Relaxed point defects in MgCdGe2P4 (I-4)

Each is one defect in a periodic cell, named by the atoms that it adds and removes. Nearby atoms may have rearranged, and its site needn't be the most stable one. Unless it was free, the lattice is the bulk crystal's, which may come from another functional.

One P vacancy (Cd6Ge12Mg6P23, charge +3), relaxed in r2SCAN:
47
Lattice="2.8798 -8.6394 -5.3624 2.8798 8.6394 -5.3624 8.6394 -2.8798 5.3624" pbc="T T T"
Cd 5.713 -2.97 -8.091
P 4.286 -4.485 -6.653
P 7.296 -1.349 -6.738
P 4.31 1.204 -6.73
Ge 5.524 -0.44 -5.716
Mg 2.894 2.85 -5.371
Ge 5.699 -5.756 -5.324
Mg 8.63 -2.944 -5.302
P 4.459 -7.241 -4.052
P 12.8 -4.338 -4.066
P 10.302 -1.519 -4.101
P 4.561 4.282 -4.103
P 7.008 -4.353 -4.015
P 4.496 -1.434 -3.984
Ge 5.76 -8.615 -2.729
Cd 2.884 -5.769 -2.702
Ge 11.507 -2.955 -2.718
Ge 5.773 -2.927 -2.69
Cd 2.821 0.092 -2.709
Cd 8.619 -5.79 -2.62
Cd 8.928 -0.223 -2.465
Ge 5.554 3.24 -2.368
P 10.121 -9.869 -1.299
P 7.132 -7.425 -1.264
P 4.308 -4.142 -1.317
P 10.077 -4.134 -1.308
P 1.456 -1.6 -1.344
P 7.149 -1.604 -1.34
P 10.115 1.647 -1.327
P 4.319 1.66 -1.303
P 7.299 4.176 -1.343
Mg 5.983 -5.556 -0.142
Ge 8.661 -8.639 0.002
Mg 11.465 -5.76 0.028
Ge 2.918 -2.81 -0.013
Ge 8.642 -2.839 -0.004
Mg 5.775 0.04 -0.014
Ge 8.635 2.826 0.05
P 4.161 -1.375 1.307
P 9.878 -1.358 1.298
P 9.878 -7.195 1.355
P 7.42 -4.267 1.374
P 7.347 1.427 1.353
Ge 8.664 -5.739 2.68
Cd 5.802 -2.758 2.651
Ge 8.63 0.027 2.695
Mg 8.63 -2.903 5.327

One P vacancy (Cd6Ge12Mg6P23, charge -3), loosely relaxed in r2SCAN:
47
Lattice="2.8798 -8.6394 -5.3624 2.8798 8.6394 -5.3624 8.6394 -2.8798 5.3624" pbc="T T T"
Cd 5.807 -2.961 -8.081
Ge 8.63 -0.061 -8.045
Cd 5.672 2.859 -7.947
P 4.273 -4.493 -6.657
P 7.207 -1.317 -6.725
P 4.317 1.151 -6.602
Ge 11.479 -0.014 -5.355
Mg 2.933 2.878 -5.398
Ge 5.742 5.724 -5.364
Mg 2.881 8.62 -5.357
Ge 5.724 -5.796 -5.335
Mg 8.627 -2.853 -5.345
Mg 2.904 -2.805 -5.331
Ge 6.075 0.188 -5.201
Mg 8.459 2.535 -5.042
P 4.451 -7.226 -3.983
P 6.99 -4.314 -4.024
P 12.804 -4.332 -4.014
P 4.613 -1.441 -4.046
P 10.213 -1.416 -3.999
P 4.584 4.241 -4.042
Cd 8.487 0.409 -3.093
Ge 5.993 2.684 -2.78
Cd 8.622 -5.767 -2.669
Ge 11.535 -2.842 -2.7
Cd 2.967 0.011 -2.698
Cd 8.61 5.713 -2.677
Ge 5.744 -2.913 -2.632
P 7.234 -1.517 -1.471
P 1.442 -1.611 -1.364
P 10.083 -9.904 -1.326
P 7.137 -7.375 -1.316
P 10.083 -4.117 -1.333
P 10.087 1.625 -1.317
P 4.332 1.69 -1.324
P 7.157 4.161 -1.253
P 4.371 -4.241 -1.195
Ge 8.605 -2.819 -0.06
Mg 5.748 0.023 -0.079
Ge 8.664 2.92 -0.003
P 7.312 -4.372 1.229
P 9.891 -7.161 1.319
P 4.159 -1.421 1.275
P 9.907 -1.415 1.316
P 7.381 1.427 1.304
Ge 8.597 -5.733 2.659
Ge 8.635 0.002 2.674

One P vacancy (Cd6Ge12Mg6P23, charge +1), relaxed in r2SCAN:
47
Lattice="2.8798 -8.6394 -5.3624 2.8798 8.6394 -5.3624 8.6394 -2.8798 5.3624" pbc="T T T"
Cd 5.725 2.851 -8.059
Cd 5.733 -2.859 -8.004
Ge 8.625 -0.032 -8.043
P 4.3 -4.507 -6.682
P 7.201 -1.243 -6.688
P 4.355 1.232 -6.64
Mg 8.587 -2.86 -5.377
Ge 5.734 -5.756 -5.347
Mg 2.911 -2.843 -5.35
Ge 5.978 0.182 -5.199
P 12.784 -4.321 -4.06
P 10.309 -1.521 -4.092
P 4.588 -1.428 -4.089
P 4.495 4.291 -4.081
P 4.501 -7.237 -4.045
P 7.02 -4.326 -4.037
Cd 2.898 -0.047 -2.761
Cd 8.62 -5.776 -2.657
Ge 5.736 -2.898 -2.705
Ge 11.565 -2.904 -2.636
Cd 8.802 -0.181 -2.586
Ge 5.616 3.05 -2.535
P 10.064 1.628 -1.373
P 10.102 -9.89 -1.321
P 7.155 -7.409 -1.3
P 4.304 -4.163 -1.318
P 10.088 -4.149 -1.32
P 1.419 -1.616 -1.345
P 7.143 -1.625 -1.34
P 4.31 1.602 -1.341
P 7.206 4.151 -1.336
Ge 8.655 -8.634 -0.004
Mg 5.778 -5.753 -0.038
Ge 2.88 -2.854 -0.018
Ge 8.628 -2.88 -0.022
Mg 5.753 0.009 -0.012
Mg 11.502 -0.036 -0.05
Ge 8.623 2.852 0.024
P 9.906 -7.172 1.308
P 7.361 -4.337 1.317
P 4.14 -1.416 1.308
P 9.885 -1.431 1.31
P 7.362 1.408 1.331
Ge 8.645 -5.759 2.654
Cd 5.773 -2.836 2.66
Ge 8.643 -0.009 2.676
Mg 8.639 -2.884 5.35

One P vacancy (Cd6Ge12Mg6P23, charge -1), loosely relaxed in r2SCAN:
47
Lattice="2.8798 -8.6394 -5.3624 2.8798 8.6394 -5.3624 8.6394 -2.8798 5.3624" pbc="T T T"
Cd 5.774 -2.962 -8.118
Ge 8.64 -0.052 -8.068
Cd 5.733 2.838 -8.053
P 7.189 -1.32 -6.799
P 4.3 -4.504 -6.688
P 4.306 1.229 -6.64
Ge 5.821 -5.78 -5.436
Mg 8.562 -2.822 -5.357
Ge 6.051 0.165 -5.351
Mg 2.929 -2.831 -5.343
Mg 2.905 2.874 -5.343
Mg 8.237 2.633 -5.075
P 4.54 -7.223 -4.082
P 10.267 -1.465 -4.059
P 4.624 -1.414 -4.105
P 4.589 4.257 -4.052
P 7.022 -4.324 -4.043
P 12.786 -4.293 -4.011
Ge 6.11 2.853 -2.815
Ge 5.725 -2.926 -2.703
Cd 2.978 0.009 -2.734
Cd 8.629 5.766 -2.668
Cd 8.56 -5.796 -2.614
Ge 11.526 -2.875 -2.643
Cd 8.797 -0.107 -2.509
P 4.456 1.692 -1.457
P 1.434 -1.58 -1.368
P 10.074 -9.866 -1.322
P 4.324 -4.196 -1.275
P 10.067 -4.15 -1.309
P 7.138 -1.639 -1.336
P 10.081 1.684 -1.294
P 7.04 -7.364 -1.215
P 7.158 4.258 -1.23
Mg 5.732 0.048 -0.056
Mg 11.514 -11.503 -0.004
Ge 8.614 -8.601 -0.002
Ge 2.852 -2.881 -0.028
Ge 8.58 -2.913 0.009
Ge 8.592 2.967 0.024
P 9.899 -7.158 1.32
P 7.268 -4.414 1.283
P 4.166 -1.416 1.271
P 9.859 -1.441 1.326
P 7.349 1.443 1.323
Ge 8.629 -5.727 2.657
Ge 8.623 0.016 2.672

One P vacancy (Cd6Ge12Mg6P23, charge +2, atomic moments summing to 0.5 μB), relaxed in r2SCAN:
47
Lattice="2.8798 -8.6394 -5.3624 2.8798 8.6394 -5.3624 8.6394 -2.8798 5.3624" pbc="T T T"
Cd 5.729 -2.936 -8.077
P 4.296 -4.485 -6.667
P 7.291 -1.309 -6.725
P 4.301 1.237 -6.723
Ge 5.535 -0.38 -5.67
Ge 5.759 -5.756 -5.385
Mg 8.624 -2.931 -5.323
Mg 2.907 2.888 -5.34
P 4.495 -7.221 -4.082
P 10.273 -1.483 -4.092
P 7.012 -4.337 -4.029
P 12.793 -4.311 -4.045
P 4.481 -1.454 -3.985
P 4.554 4.301 -4.044
Ge 5.77 -8.608 -2.735
Cd 2.901 -5.769 -2.719
Ge 5.767 -2.938 -2.68
Ge 11.494 -2.924 -2.708
Cd 2.839 0.079 -2.668
Cd 8.62 -5.782 -2.644
Ge 5.804 2.946 -2.637
Cd 8.873 -0.179 -2.47
P 10.105 -9.861 -1.31
P 7.127 -7.391 -1.267
P 4.303 -4.15 -1.296
P 10.072 -4.129 -1.313
P 1.437 -1.599 -1.33
P 7.138 -1.609 -1.329
P 4.364 1.65 -1.346
P 10.113 1.655 -1.318
P 7.231 4.172 -1.296
Ge 8.649 -8.623 0
Mg 11.473 -5.76 0.002
Mg 5.878 -5.623 -0.033
Ge 2.881 -2.832 0.006
Ge 8.635 -2.845 0
Mg 5.745 0.036 -0.003
Ge 8.632 2.875 0.026
P 9.888 -7.185 1.346
P 4.161 -1.404 1.327
P 9.884 -1.378 1.309
P 7.362 1.433 1.333
P 7.405 -4.277 1.373
Ge 8.662 -5.738 2.681
Cd 5.769 -2.827 2.717
Ge 8.631 0.029 2.683
Mg 8.623 -2.879 5.339

One P vacancy (Cd6Ge12Mg6P23, charge -2, atomic moments summing to 0.5 μB), relaxed in r2SCAN:
47
Lattice="2.8798 -8.6394 -5.3624 2.8798 8.6394 -5.3624 8.6394 -2.8798 5.3624" pbc="T T T"
Cd 5.78 -2.955 -8.099
Ge 8.643 -0.063 -8.055
Cd 5.708 2.843 -7.995
P 7.215 -1.337 -6.761
P 4.29 -4.503 -6.674
P 4.332 1.179 -6.608
Ge 5.779 -5.788 -5.384
Ge 11.491 0.004 -5.35
Ge 5.736 5.727 -5.366
Mg 2.916 -2.824 -5.34
Mg 8.613 -2.829 -5.319
Ge 6.084 0.136 -5.261
Mg 8.395 2.575 -5.043
P 4.616 -1.441 -4.069
P 4.507 -7.227 -4.03
P 7.008 -4.32 -4.029
P 12.789 -4.299 -4.015
P 10.232 -1.406 -3.996
P 4.561 4.239 -4.049
Cd 8.459 0.274 -2.953
Ge 6.044 2.788 -2.778
Ge 5.734 -2.928 -2.654
Ge 11.527 -2.845 -2.662
Cd 2.974 0.008 -2.715
Cd 8.624 5.738 -2.665
Cd 8.6 -5.784 -2.647
P 1.447 -1.606 -1.359
P 7.196 -1.561 -1.432
P 4.402 1.685 -1.384
P 10.084 -9.891 -1.318
P 7.1 -7.375 -1.268
P 10.077 -4.134 -1.32
P 10.053 1.638 -1.339
P 4.355 -4.235 -1.216
P 7.158 4.219 -1.227
Mg 5.748 0.022 -0.064
Ge 8.596 -2.849 -0.043
Mg 0.008 -0.006 0.002
Mg 11.538 -0.011 -0.038
Ge 8.638 2.942 0.007
P 9.9 -7.161 1.324
P 7.305 -4.378 1.259
P 4.166 -1.429 1.274
P 9.887 -1.431 1.322
P 7.371 1.432 1.312
Ge 8.613 -5.733 2.664
Ge 8.629 0.004 2.675

One Mg vacancy (Cd6Ge12Mg5P24, charge -2), loosely relaxed in r2SCAN:
47
Lattice="2.8798 -8.6394 -5.3624 2.8798 8.6394 -5.3624 8.6394 -2.8798 5.3624" pbc="T T T"
Cd 5.711 -2.798 -8.154
P 4.325 -4.477 -6.728
P 7.208 -1.254 -6.707
P 4.287 1.254 -6.71
Ge 5.722 -5.779 -5.36
Mg 2.882 -2.903 -5.363
Mg 8.639 -2.878 -5.398
Ge 5.736 -0.007 -5.382
P 4.417 -7.363 -4.252
P 12.856 -4.165 -4.222
P 7.012 -4.298 -4.059
P 10.247 -1.458 -4.051
P 7.008 1.449 -4.051
P 4.472 -1.447 -4.015
P 4.507 4.295 -4.048
Ge 5.721 -8.602 -2.751
Cd 2.929 -5.856 -2.802
Cd 8.634 -5.76 -2.687
Ge 5.754 -2.892 -2.689
Ge 11.542 -2.924 -2.747
Cd 8.641 -0.002 -2.683
Ge 5.759 2.874 -2.683
Cd 2.787 -0.051 -2.576
P 4.331 -4.177 -1.356
P 7.168 -7.387 -1.34
P 10.108 -4.143 -1.326
P 7.177 -1.632 -1.312
P 4.334 1.621 -1.318
P 10.091 1.618 -1.317
P 7.199 4.123 -1.323
P 10.243 -9.966 -1.131
P 1.305 -1.558 -1.124
Ge 8.658 -8.663 -0.038
Mg 5.773 -5.76 0.006
Ge 2.878 -2.876 -0.027
Ge 8.647 -2.891 0.013
Mg 5.74 -0.009 0.019
Mg 11.514 -0.01 0.001
Ge 8.668 2.898 0.039
P 9.887 -7.184 1.33
P 7.392 -4.348 1.347
P 9.894 -1.421 1.343
P 7.381 1.408 1.327
P 4.159 -1.46 1.367
Ge 8.691 -5.739 2.741
Ge 8.597 -0.029 2.734
Cd 5.861 -2.826 2.79

One Mg vacancy (Cd6Ge12Mg5P24, charge -1, atomic moments summing to 0.5 μB), loosely relaxed in r2SCAN:
47
Lattice="2.8798 -8.6394 -5.3624 2.8798 8.6394 -5.3624 8.6394 -2.8798 5.3624" pbc="T T T"
Cd 5.739 -2.801 -8.149
P 4.335 -4.461 -6.719
P 7.199 -1.251 -6.7
P 4.289 1.259 -6.703
Ge 5.744 -5.77 -5.362
Mg 2.881 -2.895 -5.357
Mg 8.635 -2.884 -5.396
Ge 5.727 -0.004 -5.371
Ge 11.51 -0.003 -5.355
Mg 2.881 2.875 -5.36
P 4.411 -7.334 -4.266
P 12.858 -4.156 -4.22
P 7.01 1.447 -4.053
P 7.012 -4.296 -4.048
P 4.471 -1.45 -4.011
P 10.236 -1.463 -4.042
P 4.512 4.295 -4.045
Cd 2.928 -5.85 -2.776
Ge 5.704 -8.611 -2.745
Cd 8.64 -5.751 -2.686
Ge 5.751 -2.888 -2.683
Ge 11.544 -2.911 -2.735
Cd 8.628 0.001 -2.677
Ge 5.755 2.859 -2.683
Cd 2.797 -0.052 -2.58
Cd 8.69 5.741 -2.636
P 7.177 -7.391 -1.358
P 4.338 -4.178 -1.348
P 10.113 -4.144 -1.329
P 7.178 -1.632 -1.311
P 4.337 1.613 -1.315
P 10.098 1.611 -1.322
P 7.185 4.108 -1.314
P 10.146 -9.952 -1.212
P 1.312 -1.556 -1.128
Mg 5.777 -5.769 0.008
Ge 2.878 -2.885 -0.023
Ge 8.654 -2.885 0.004
Mg 5.758 -0.003 0.018
Ge 8.683 2.888 0.032
P 9.901 -7.185 1.342
P 7.412 -4.356 1.334
P 9.909 -1.428 1.342
P 7.388 1.411 1.346
P 4.148 -1.439 1.353
Ge 8.694 -5.74 2.746
Ge 8.648 -0.025 2.734

One Cd vacancy (Cd5Ge12Mg6P24, charge -2), loosely relaxed in r2SCAN:
47
Lattice="2.8798 -8.6394 -5.3624 2.8798 8.6394 -5.3624 8.6394 -2.8798 5.3624" pbc="T T T"
Mg 5.797 0.106 -10.58
Cd 5.768 -2.89 -8.045
P 4.467 1.31 -6.882
P 4.318 -4.507 -6.654
P 7.245 -1.27 -6.687
Mg 2.978 2.832 -5.503
Mg 8.654 -2.884 -5.369
Ge 5.728 0.013 -5.429
Ge 5.744 -5.807 -5.298
Mg 2.846 -2.981 -5.225
P 4.513 -1.454 -4.057
P 7.02 1.457 -4.077
P 4.498 4.301 -4.079
P 7.034 -4.287 -4.044
P 12.768 -4.305 -4.033
P 10.276 -1.493 -4.039
P 4.437 -7.051 -3.829
Ge 5.741 -8.614 -2.721
Ge 5.727 -2.907 -2.668
Cd 2.871 -0.018 -2.682
Cd 8.648 0.003 -2.72
Ge 5.755 2.873 -2.715
Cd 8.627 -5.752 -2.65
Ge 11.55 -2.881 -2.625
P 4.159 -4.197 -1.543
P 10.111 -9.88 -1.293
P 7.179 -7.397 -1.298
P 10.126 -4.174 -1.259
P 1.361 -1.572 -1.281
P 7.189 -1.627 -1.337
P 4.339 1.622 -1.322
P 10.094 1.626 -1.326
P 7.186 4.129 -1.337
Mg 5.652 -5.705 -0.149
Ge 2.903 -2.893 -0.079
Ge 8.638 -2.884 -0.004
Mg 5.767 -0.006 -0.01
Ge 8.64 2.871 0
Ge 8.671 -8.585 0.075
P 7.334 -4.34 1.273
P 4.133 -1.424 1.296
P 9.929 -1.403 1.282
P 7.377 1.419 1.334
P 9.96 -7.305 1.547
Ge 8.633 -5.755 2.647
Cd 5.772 -2.85 2.681
Ge 8.666 0 2.686

One Cd vacancy (Cd5Ge12Mg6P24, charge -1, atomic moments summing to 0.5 μB), loosely relaxed in r2SCAN:
47
Lattice="2.8798 -8.6394 -5.3624 2.8798 8.6394 -5.3624 8.6394 -2.8798 5.3624" pbc="T T T"
Mg 5.802 0.103 -10.558
Cd 5.766 -2.891 -8.046
P 4.396 1.316 -6.864
P 4.328 -4.517 -6.662
P 7.242 -1.268 -6.695
Mg 2.947 2.846 -5.463
Mg 8.646 -2.886 -5.377
Ge 5.755 0.04 -5.449
Ge 5.755 -5.801 -5.304
Mg 2.904 -2.956 -5.263
Ge 11.559 0 -5.283
P 4.517 -1.422 -4.076
P 7.019 1.469 -4.074
P 4.495 4.307 -4.077
P 7.039 -4.287 -4.043
P 12.768 -4.314 -4.036
P 10.26 -1.502 -4.029
P 4.476 -7.057 -3.812
Ge 5.769 -8.636 -2.712
Cd 8.626 -5.761 -2.658
Ge 5.737 -2.892 -2.69
Cd 2.879 -0.006 -2.687
Cd 8.635 -0.002 -2.72
Ge 5.747 2.879 -2.711
Ge 11.486 2.903 -2.658
Ge 11.535 -2.908 -2.64
P 4.151 -4.177 -1.553
P 10.129 -9.902 -1.294
P 7.2 -7.404 -1.287
P 10.118 -4.187 -1.261
P 1.37 -1.551 -1.279
P 7.182 -1.634 -1.332
P 4.34 1.619 -1.319
P 10.073 1.613 -1.313
P 7.18 4.129 -1.338
Mg 5.656 -5.728 -0.157
Ge 2.884 -2.878 -0.069
Ge 8.645 -2.888 -0.007
Mg 5.77 -0.001 -0.011
Ge 8.625 2.874 0.004
P 7.345 -4.36 1.254
P 4.15 -1.434 1.291
P 9.92 -1.414 1.29
P 7.377 1.415 1.338
P 9.945 -7.233 1.505
Cd 5.776 -2.872 2.686
Ge 8.666 -0.002 2.685

One Ge vacancy (Cd6Ge11Mg6P24, charge -4), relaxed in r2SCAN:
47
Lattice="2.8798 -8.6394 -5.3624 2.8798 8.6394 -5.3624 8.6394 -2.8798 5.3624" pbc="T T T"
Cd 5.87 -3.03 -8.17
Ge 8.633 -0.037 -8.044
Cd 5.71 2.898 -7.926
P 4.291 -4.51 -6.677
P 7.262 -1.374 -6.721
P 4.324 1.209 -6.564
Mg 8.748 -3.068 -5.512
Ge 5.742 -5.905 -5.405
Ge 11.491 -0.006 -5.362
Mg 14.374 -2.875 -5.346
Ge 5.939 -0.037 -5.307
Ge 5.635 5.799 -5.341
Mg 8.456 2.802 -5.193
Mg 3.044 2.983 -5.222
P 6.98 -4.33 -4.104
P 4.526 -1.487 -4.066
P 10.258 -1.515 -4.053
P 12.835 -4.323 -3.961
P 4.766 4.253 -3.95
P 4.416 -7.222 -3.949
P 6.825 1.462 -3.862
Cd 8.625 0.07 -2.791
Cd 8.61 -5.78 -2.738
Ge 5.764 -2.917 -2.69
Ge 11.574 -2.874 -2.653
Ge 11.483 2.905 -2.653
Cd 3.004 0.108 -2.639
Cd 8.504 5.722 -2.595
P 4.374 1.857 -1.468
P 7.149 3.911 -1.492
P 1.419 -1.516 -1.408
P 10.074 -9.89 -1.339
P 7.134 -7.345 -1.285
P 4.322 -4.096 -1.264
P 10.081 -4.141 -1.335
P 7.177 -1.596 -1.342
P 10.136 1.589 -1.27
Mg 5.674 0.165 -0.174
Ge 8.647 3.001 -0.064
Mg 11.517 -5.765 -0.006
Ge 8.608 -2.868 -0.009
P 9.872 -7.17 1.34
P 7.338 -4.333 1.319
P 4.165 -1.357 1.251
P 9.897 -1.394 1.287
P 7.402 1.442 1.255
Ge 8.627 0.021 2.655

One Ge vacancy (Cd6Ge11Mg6P24, charge -3, atomic moments summing to 0.5 μB), loosely relaxed in r2SCAN:
47
Lattice="2.8798 -8.6394 -5.3624 2.8798 8.6394 -5.3624 8.6394 -2.8798 5.3624" pbc="T T T"
Mg 5.748 -0.008 -10.704
Cd 5.878 -3.021 -8.064
Ge 8.634 -0.038 -8.041
Cd 5.718 2.898 -7.956
P 4.294 -4.519 -6.658
P 7.274 -1.343 -6.67
P 4.3 1.218 -6.623
Mg 8.755 -3.066 -5.483
Ge 5.742 -5.91 -5.386
Ge 11.501 -0.013 -5.364
Ge 5.719 5.753 -5.353
Ge 5.87 0.006 -5.339
Mg 8.535 2.837 -5.267
Mg 2.958 2.902 -5.286
P 6.98 -4.329 -4.105
P 4.512 -1.453 -4.058
P 4.423 -7.233 -3.95
P 12.85 -4.334 -3.956
P 10.232 -1.484 -4.045
P 6.825 1.572 -3.956
P 4.691 4.187 -4.026
Cd 8.618 -5.772 -2.743
Ge 5.778 -2.89 -2.718
Ge 11.546 -2.882 -2.676
Cd 8.584 0.104 -2.743
Ge 11.501 2.888 -2.666
Cd 2.98 0.09 -2.585
Cd 8.54 5.717 -2.573
P 4.362 1.851 -1.453
P 7.162 3.926 -1.474
P 1.429 -1.582 -1.357
P 10.091 -9.896 -1.326
P 7.161 -7.363 -1.305
P 4.356 -4.107 -1.31
P 10.076 -4.137 -1.339
P 7.162 -1.582 -1.336
P 10.115 1.615 -1.278
Mg 5.659 0.16 -0.149
Mg 11.522 -5.746 -0.01
Ge 8.612 -2.862 -0.013
Ge 8.638 3.003 -0.04
P 9.887 -7.173 1.323
P 7.357 -4.324 1.325
P 4.173 -1.387 1.28
P 9.886 -1.421 1.323
P 7.402 1.434 1.26
Ge 8.627 0.023 2.666

One interstitial P atom (Cd6Ge12Mg6P25, charge +1), loosely relaxed in r2SCAN:
49
Lattice="2.8798 -8.6394 -5.3624 2.8798 8.6394 -5.3624 8.6394 -2.8798 5.3624" pbc="T T T"
Mg 5.736 -0.166 -10.598
Cd 5.721 2.874 -8.038
Cd 6.849 -2.813 -7.911
P 3.883 -4.558 -6.658
P 4.235 1.355 -6.583
P 7.486 -0.986 -6.515
Ge 5.678 -5.709 -5.48
Ge 11.489 -0.022 -5.35
Ge 5.723 0.063 -5.364
Mg 8.714 -2.865 -5.317
P 4.789 4.211 -4.252
P 6.989 -4.277 -4.185
P 4.468 -7.19 -4.097
P 4.487 -1.453 -4.12
P 10.293 -1.496 -3.987
P 7.093 1.384 -4.038
P 12.636 -4.513 -3.843
P 1.748 5.013 -3.101
Ge 5.863 -8.503 -2.757
Cd 8.635 -5.69 -2.783
Ge 5.773 -2.874 -2.798
Cd 2.799 -0.037 -2.763
Ge 5.841 2.819 -2.754
Ge 11.464 2.864 -2.689
Cd 8.535 5.703 -2.728
Cd 8.668 -0.063 -2.644
Ge 11.486 -2.852 -2.533
P 4.219 1.689 -1.492
P 7.286 -7.316 -1.364
P 4.412 -4.147 -1.444
P 7.103 -1.607 -1.365
P 9.973 -4.091 -1.312
P 1.41 -1.651 -1.335
P 10.048 1.633 -1.324
P 7.108 4.115 -1.337
P 9.958 -10.101 -1.212
Mg 5.638 0.065 -0.162
Ge 3.025 -2.85 -0.149
Mg 5.757 -5.785 -0.049
Ge 8.506 -2.862 -0.004
Ge 8.505 2.809 -0.033
Mg 11.341 -5.649 0.066
Mg 11.375 0.162 0.196
P 9.853 -7.199 1.342
P 7.315 -4.359 1.318
P 4.174 -1.375 1.263
P 9.774 -1.441 1.324
P 7.236 1.343 1.284
Ge 8.363 -0.203 2.692

One interstitial P atom (Cd6Ge12Mg6P25, charge +3), loosely relaxed in r2SCAN:
49
Lattice="2.8798 -8.6394 -5.3624 2.8798 8.6394 -5.3624 8.6394 -2.8798 5.3624" pbc="T T T"
Cd 5.644 -3.28 -8.239
Ge 8.439 -0.179 -8.102
P 7.077 -1.638 -6.954
P 4.466 1.14 -6.78
P 4.235 -4.503 -6.562
P 9.432 0.927 -6.204
Ge 5.847 -0.269 -5.606
Mg 3.096 2.627 -5.369
Ge 5.736 -5.805 -5.339
Ge 11.446 -0.08 -5.255
Mg 2.889 -2.887 -5.159
Mg 8.406 -2.696 -5.106
P 7.868 0.496 -4.632
P 4.598 4.198 -4.184
P 4.442 -7.282 -4.089
P 12.861 -4.493 -4.127
P 10.45 -1.728 -3.961
P 4.555 -1.341 -4.005
P 6.907 -4.352 -3.905
P 7.848 2.376 -3.484
Cd 2.905 -5.759 -2.761
Cd 8.801 -5.47 -2.745
Ge 11.711 -3.121 -2.653
Ge 5.706 -2.819 -2.659
Cd 2.837 0.1 -2.713
Cd 8.534 5.777 -2.687
Ge 5.781 3.11 -2.497
Cd 9.03 -0.515 -2.367
P 9.379 1.962 -1.881
P 9.966 -9.838 -1.366
P 4.213 -4.044 -1.402
P 1.33 -1.587 -1.379
P 4.361 1.674 -1.339
P 10.193 -4.127 -1.172
P 7.131 -1.62 -1.237
P 6.994 4.475 -1.105
Mg 6.043 -5.277 -0.316
Mg 11.4 5.79 -0.076
Ge 2.816 -2.8 -0.047
Ge 8.732 -2.752 0.034
Mg 5.714 0.049 0.004
Ge 8.382 3.01 0.021
P 7.455 -4.12 1.315
P 4.11 -1.401 1.278
P 9.9 -1.224 1.319
P 9.779 -7.207 1.378
P 7.27 1.457 1.374
Ge 8.549 -5.681 2.591
Ge 8.574 0.087 2.745

One interstitial P atom (Cd6Ge12Mg6P25, charge -1), relaxed in r2SCAN:
49
Lattice="2.8798 -8.6394 -5.3624 2.8798 8.6394 -5.3624 8.6394 -2.8798 5.3624" pbc="T T T"
Ge 8.661 -0.059 -8.07
Cd 5.761 -2.856 -8.029
P 4.38 -4.586 -6.746
P 7.226 -1.243 -6.659
P 4.314 1.459 -6.509
Ge 5.732 -5.856 -5.356
Ge 5.792 0.061 -5.373
Mg 8.599 -2.876 -5.325
Mg 2.894 3.046 -5.149
P 4.45 -7.399 -4.123
P 4.522 -1.442 -4.121
P 10.247 -1.415 -4.069
P 6.978 -4.342 -4.042
P 7.032 1.513 -4.009
P 4.627 4.363 -3.923
P 12.57 -4.119 -3.598
Cd 2.908 -5.814 -2.771
Cd 2.916 0.045 -2.781
Cd 8.571 -0.012 -2.754
Ge 5.737 -2.878 -2.717
Ge 5.824 2.895 -2.593
Cd 8.665 5.636 -2.602
Cd 8.542 -5.686 -2.522
Ge 11.414 -2.582 -2.451
P 10.57 1.269 -1.826
P 1.588 -1.675 -1.45
P 4.387 -4.201 -1.36
P 10.151 -10.057 -1.251
P 7.157 -7.443 -1.289
P 7.142 -1.596 -1.335
P 4.359 1.593 -1.32
P 10.026 -3.997 -1.248
P 7.17 4.133 -1.164
Mg 11.67 -5.655 -0.304
P 10.493 2.597 -0.168
Ge 8.694 -8.701 -0.058
Mg 5.806 -5.774 0.024
Ge 2.968 -2.921 -0.027
Mg 5.752 0.002 0.035
Mg 11.376 5.291 -0.015
Ge 8.547 -2.836 0.058
Ge 8.41 3.039 0.479
P 10.174 -7.219 0.972
P 7.44 -4.396 1.35
P 9.847 -1.367 1.306
P 4.219 -1.491 1.352
P 7.221 1.381 1.552
Ge 8.966 -5.869 2.389
Ge 8.605 -0.068 2.755

One interstitial P atom (Cd6Ge12Mg6P25, charge -3), loosely relaxed in r2SCAN:
49
Lattice="2.8798 -8.6394 -5.3624 2.8798 8.6394 -5.3624 8.6394 -2.8798 5.3624" pbc="T T T"
Cd 5.651 -2.865 -8.079
Ge 8.598 0.019 -8.047
P 4.319 -4.657 -6.791
P 7.208 -1.274 -6.69
P 4.343 1.287 -6.674
P 12.124 -1.636 -6.283
Ge 5.813 -5.713 -5.376
Mg 8.756 -2.777 -5.353
Ge 5.762 -0.015 -5.366
Mg 8.553 2.871 -5.41
Ge 11.193 0.024 -5.125
P 4.521 -7.169 -4.054
P 12.871 -4.104 -4.094
P 4.528 -1.574 -4.12
P 4.436 4.326 -4.076
P 7.113 -4.282 -4.041
P 6.976 1.465 -4.009
P 10.015 -1.362 -3.663
Cd 8.747 -5.863 -2.845
Cd 3.012 -0.057 -2.764
Cd 2.889 -5.761 -2.725
Ge 5.808 -2.906 -2.687
Ge 11.539 -2.838 -2.671
Ge 5.706 2.917 -2.675
Cd 8.426 0.143 -2.339
P 7.177 4.345 -1.551
P 10.15 -4.207 -1.4
P 1.384 -1.545 -1.386
P 7.122 -7.321 -1.34
P 4.293 -4.11 -1.34
P 4.392 1.583 -1.281
P 10.075 1.82 -1.334
P 7.091 -1.663 -1.156
Mg 11.498 -11.275 -0.163
Mg 11.526 -5.916 -0.133
Ge 8.762 -2.918 -0.075
Ge 2.769 -2.837 -0.068
Mg 11.494 0.106 -0.141
Ge 8.612 3.177 -0.092
Mg 5.919 0.155 0.257
P 7.482 -4.437 1.134
P 10.13 -1.514 1.118
P 3.994 -1.312 1.158
P 7.689 1.608 1.24
P 9.878 -7.204 1.311
Cd 5.715 -2.943 2.125
Ge 8.675 -5.731 2.621
P 6.95 -0.597 2.616
Ge 9.126 -0.95 3.152
